Relaxed surfaces of SiNi6O8 (Fm-3m)

Miller indices refer to the conventional cell with roughly a = 8.2 Å. A slab's termination, or an adsorbate's site, needn't be the most stable one. Unless it was free, the lattice is the bulk crystal's, which may come from another functional.

A (100) slab (18 Ni, 24 O and 3 Si atoms), relaxed in r2SCAN+U with the first 15 atoms held:
45
Lattice="5.8537 0 0 0 5.8593 0 0 0 24.6026" pbc="T T F"
O 2.931 2.93 11.131
O 2.928 0 11.4
Ni 1.466 1.465 11.4
Ni 4.393 1.465 11.4
O 0.004 2.93 11.401
Ni 1.466 4.394 11.4
Ni 4.393 4.394 11.4
O 0.002 0 11.67
Si 0 0 13.471
Ni 2.927 0 13.471
O 1.273 1.274 13.471
O 4.58 1.274 13.47
Ni 0 2.93 13.471
O 1.273 4.585 13.471
O 4.58 4.585 13.47
O 0.011 0 7.021
O 2.939 0 7.279
Ni 1.424 1.414 7.314
Ni 4.454 1.416 7.316
O 0.011 2.93 7.277
Ni 1.424 4.445 7.314
Ni 4.454 4.443 7.316
O 2.936 2.93 7.501
Ni 2.932 0 9.324
O 1.661 1.659 9.333
O 4.203 1.658 9.334
Ni 0.006 2.93 9.326
Si 2.933 2.93 9.317
O 1.661 4.201 9.333
O 4.203 4.202 9.334
O 5.852 0 15.277
Ni 1.452 1.457 15.54
Ni 4.396 1.457 15.54
Ni 1.452 4.403 15.54
Ni 4.396 4.403 15.54
O 2.925 0 15.552
O 5.851 2.93 15.551
O 2.923 2.93 15.66
Si 2.921 2.93 17.387
Ni 2.918 0 17.631
O 1.694 1.702 17.613
O 4.148 1.702 17.612
Ni 5.847 2.93 17.631
O 1.694 4.157 17.613
O 4.148 4.158 17.612

A (211) slab (42 Ni, 56 O and 7 Si atoms), relaxed in r2SCAN+U:
105
Lattice="5.8593 0 0 0 14.3499 0 0 0 25.8048" pbc="T T F"
Ni 1.447 9.848 7.181
O 1.317 13.328 7.181
O 4.583 13.462 7.151
Ni 4.129 2.656 7.467
O 3.017 4.124 7.583
Ni 2.904 14.322 7.81
O 5.756 3.642 7.911
O 0.028 10.733 7.909
Si 0.049 14.139 7.934
O 2.931 10.607 8.048
Ni 3.025 7.199 8.083
O 1.199 0.982 8.533
O 4.563 1.117 8.512
Ni 4.408 11.93 8.496
Ni 1.471 4.588 8.634
O 1.686 8.487 8.646
Ni 1.453 11.967 8.679
Ni 4.418 4.802 8.751
O 4.215 8.456 8.836
O 5.81 13.254 9.413
Ni 0.058 2.359 9.461
O 2.888 5.976 9.534
Si 2.979 9.59 9.501
Ni 5.835 9.554 9.477
O 2.942 13.154 9.534
O 0.018 5.823 9.759
O 1.666 10.554 10.238
O 4.217 10.589 10.234
Ni 4.372 0.009 10.364
Ni 1.442 7.163 10.386
Ni 4.394 7.173 10.434
Ni 1.462 14.341 10.358
O 1.301 3.744 10.494
O 4.59 3.761 10.513
O 2.904 8.508 10.968
O 0 1.195 11.21
Si 0.016 4.769 11.23
Ni 2.935 4.769 11.25
O 0.006 8.367 11.201
Ni 2.947 11.962 11.184
O 2.93 1.046 11.432
O 1.286 5.821 11.961
O 4.596 5.822 11.975
Ni 1.473 9.57 12.033
Ni 4.402 9.573 12.04
Ni 1.47 2.374 12.065
Ni 4.405 2.379 12.061
O 1.664 13.305 12.166
O 4.206 13.309 12.168
O 0.015 3.739 12.698
O 2.942 3.582 12.926
Ni 0.017 7.17 12.902
O 2.942 10.759 12.879
Ni 0.004 14.345 12.902
Si 2.933 14.345 12.902
O 0.015 10.602 13.107
O 1.664 1.035 13.639
O 4.206 1.032 13.637
Ni 1.47 11.966 13.74
Ni 4.405 11.962 13.744
Ni 1.473 4.771 13.772
Ni 4.402 4.768 13.765
O 1.286 8.52 13.844
O 4.596 8.519 13.83
O 2.93 13.294 14.373
Ni 2.947 2.378 14.621
O 0.006 5.973 14.604
Si 0.016 9.572 14.575
Ni 2.935 9.572 14.555
O 0 13.145 14.595
O 2.904 5.833 14.837
O 1.301 10.597 15.31
O 4.59 10.58 15.292
Ni 1.462 0 15.446
Ni 1.442 7.178 15.419
Ni 4.394 7.168 15.37
Ni 4.372 14.332 15.441
O 1.666 3.787 15.567
O 4.217 3.752 15.571
O 0.018 8.518 16.046
O 2.942 1.187 16.271
Si 2.979 4.75 16.304
Ni 5.835 4.787 16.327
O 2.888 8.364 16.271
Ni 0.058 11.982 16.344
O 5.81 1.087 16.392
O 4.215 5.884 16.969
Ni 1.453 2.374 17.126
Ni 4.418 9.539 17.054
O 1.686 5.854 17.159
Ni 1.471 9.753 17.171
Ni 4.408 2.41 17.309
O 4.563 13.224 17.293
O 1.199 13.358 17.272
Ni 3.025 7.142 17.722
O 2.931 3.733 17.757
Si 0.049 0.201 17.871
O 0.028 3.607 17.896
O 5.756 10.699 17.894
Ni 2.904 0.019 17.995
O 3.017 10.217 18.222
Ni 4.129 11.685 18.338
O 1.317 1.012 18.624
Ni 1.447 4.493 18.624
O 4.583 0.879 18.654

A (210) slab (36 Ni, 48 O and 6 Si atoms), relaxed in r2SCAN+U with the first 32 atoms held:
90
Lattice="8.2823 0 0 4.1372 9.2634 0 0 0 24.5224" pbc="T T F"
O 8.284 3.948 10.127
O 4.144 1.048 10.693
Ni 2.073 0.927 10.933
Ni 6.214 0.927 10.933
O 6.481 5.559 10.932
Si 8.282 5.559 10.933
O 10.084 5.559 10.934
O 8.284 0.806 11.174
O 8.281 7.17 11.739
O 2.07 2.779 11.858
Ni 4.141 2.78 11.859
O 6.213 2.78 11.86
Ni 8.282 2.78 11.859
Ni 6.21 7.411 11.859
Ni 10.351 7.411 11.859
O 4.138 7.652 11.979
O 8.281 4.753 12.544
Si 0 0 12.784
O 1.801 0 12.785
O 6.481 0 12.784
Ni 2.069 4.632 12.784
Ni 6.21 4.632 12.784
O 4.138 4.511 13.025
O 8.281 1.611 13.59
Ni 2.069 1.852 13.71
Ni 6.21 1.852 13.71
Ni 4.137 6.484 13.71
O 6.207 6.483 13.709
Ni 8.278 6.484 13.71
O 10.35 6.484 13.711
O 4.138 2.093 13.83
O 4.136 8.457 14.395
O 8.309 3.077 7.046
O 5.69 7.514 7.142
O 10.877 7.513 7.144
Ni 1.916 2.841 7.369
Ni 6.443 2.838 7.383
O 4.125 2.709 7.476
Si 4.143 7.651 7.615
Ni 6.244 9.225 8.15
Ni 10.322 9.226 8.147
O 2.106 4.61 8.221
Ni 4.151 4.559 8.224
O 6.192 4.604 8.215
Ni 8.295 4.64 8.178
O 4.142 9.19 8.244
O 4.145 0.19 8.29
O 4.146 6.547 8.916
O 2.335 1.799 9.038
Si 4.142 1.816 8.991
O 5.949 1.804 9.028
Ni 6.226 6.46 9.004
Ni 10.344 6.461 9.006
O 8.284 6.365 9.301
O 4.144 3.425 9.907
Ni 2.08 3.704 10.023
Ni 6.205 3.705 10.023
O 6.21 8.322 9.996
Ni 8.283 8.346 10.008
O 10.355 8.324 9.995
Ni 4.145 8.359 10.101
O 2.346 3.705 14.611
Si 4.138 3.702 14.621
O 5.931 3.708 14.611
Ni 6.187 8.351 14.601
Ni 10.367 8.353 14.601
O 8.275 8.278 14.733
O 4.137 5.317 15.448
O 2.076 0.93 15.624
O 6.194 0.933 15.615
Ni 4.136 0.954 15.608
Ni 8.277 0.974 15.64
Ni 6.2 5.582 15.645
Ni 10.353 5.577 15.644
O 8.275 5.864 15.808
O 4.138 2.889 16.251
Si 8.28 7.57 16.293
Ni 1.976 2.829 16.418
Ni 6.293 2.833 16.418
O 6.549 7.42 16.434
O 10.011 7.411 16.424
O 8.277 2.773 16.571
Ni 8.261 4.524 17.31
Ni 4.122 4.566 17.327
O 8.296 8.948 17.295
Ni 5.96 9.027 17.298
Ni 10.535 9.032 17.308
O 8.258 0.051 17.432
O 2.09 4.545 17.37
O 6.17 4.545 17.369

A (311) slab (30 Ni, 40 O and 5 Si atoms, net moment 1.4 μB), relaxed in r2SCAN+U with the first 27 atoms held:
75
Lattice="5.8593 0 0 -2.9296 9.7131 0 0 0 26.2165" pbc="T T F"
Ni 1.465 0.438 11.114
Ni 4.394 0.438 11.114
Si 0 5.295 11.114
Ni 2.93 5.295 11.114
O 0 1.763 11.739
O -1.274 6.447 11.658
O 1.274 6.447 11.658
O 2.93 1.646 11.981
Ni 1.465 3.086 12.362
Ni 4.394 3.086 12.362
Ni 0 7.942 12.362
O 0 4.525 12.743
O 2.93 4.409 12.985
O -1.274 9.438 13.067
O 1.274 9.438 13.067
Ni 0 0.877 13.61
Si 2.93 0.877 13.61
Ni -1.465 5.733 13.61
Ni 1.465 5.733 13.61
O 1.656 2.029 14.153
O 4.204 2.029 14.153
O 0 7.058 14.235
O 2.93 6.941 14.477
Ni 2.93 3.524 14.858
Ni -1.465 8.381 14.858
Ni 1.465 8.381 14.858
O 2.93 0.107 15.239
O 0 0.99 7.096
Ni 1.512 2.21 7.514
Ni 4.348 2.21 7.514
Ni 2.93 7.324 7.528
O 2.93 3.594 7.726
O 0 3.552 8.05
O -1.646 8.6 8.084
O 1.646 8.6 8.084
Ni 2.93 0.038 8.567
Si 0 0.071 8.554
Ni 1.485 4.724 8.636
Ni 4.374 4.724 8.636
O 2.93 6.13 9.052
O 1.308 1.153 9.216
O 4.552 1.153 9.216
O 0 6.042 9.452
Ni 0 2.639 9.897
Ni -1.458 7.53 9.868
Ni 1.458 7.53 9.868
O 2.93 8.948 10.234
O 0 8.814 10.473
O 1.285 4.151 10.57
O 4.574 4.151 10.57
O 2.93 9.697 15.462
O 1.657 5.02 15.551
O 4.202 5.02 15.551
Ni 1.463 1.31 16.095
Ni 4.396 1.31 16.095
Ni 0 6.175 16.119
Si 2.93 6.168 16.088
O -1.659 7.317 16.639
O 1.659 7.317 16.639
O 2.93 2.644 16.709
O 0 2.605 16.825
Ni 1.445 3.973 17.405
Ni 4.414 3.973 17.405
Ni 2.93 8.799 17.538
O 2.93 5.353 17.715
O 1.242 0.653 18.035
O 4.617 0.653 18.035
O 0 5.439 18.004
Si 0 1.871 18.399
Ni 2.93 1.697 18.568
Ni -1.532 6.568 18.552
Ni 1.532 6.568 18.552
O 1.307 2.777 19.053
O 4.552 2.777 19.053
O 2.93 7.663 19.156
